Relaxed surfaces of TeSiLi2O6 (R3)

Miller indices refer to the conventional cell with roughly a = 4.9 Å, c = 14.2 Å. A slab's termination, or an adsorbate's site, needn't be the most stable one. Unless it was free, the lattice is the bulk crystal's, which may come from another functional.

A (0001) slab (6 Li, 18 O, 3 Si and 3 Te atoms), relaxed in r2SCAN+rVV10 with the first 10 atoms held:
30
Lattice="4.8814 0 0 -2.4407 4.2274 0 0 0 27.4364" pbc="T T F"
Li 0 2.818 11.826
O 1.441 0.083 12.636
O 4.09 1.206 12.636
O 1.792 2.939 12.636
Te 2.441 1.409 13.588
Si 0 0 13.757
O 3.391 0.15 14.705
O 0.875 1.216 14.705
O 3.056 2.862 14.705
Li 0 2.818 15.61
Li 0 0 7.351
O 1.799 0.096 7.921
O 3.899 1.51 7.921
O 1.624 2.621 7.921
Te 0 2.818 8.907
Si 2.441 1.409 8.989
O 3.064 0.057 9.99
O 0.958 1.546 9.99
O 3.3 2.625 9.99
Li 0 0 10.887
Li 2.441 1.409 16.511
O -0.645 1.516 17.357
O 1.45 2.91 17.357
O -0.805 4.028 17.357
Te 0 0 18.347
Si 0 2.818 18.436
O 0.629 1.476 19.413
O -1.476 2.945 19.413
O 0.848 4.033 19.413
Li 2.441 1.409 19.978
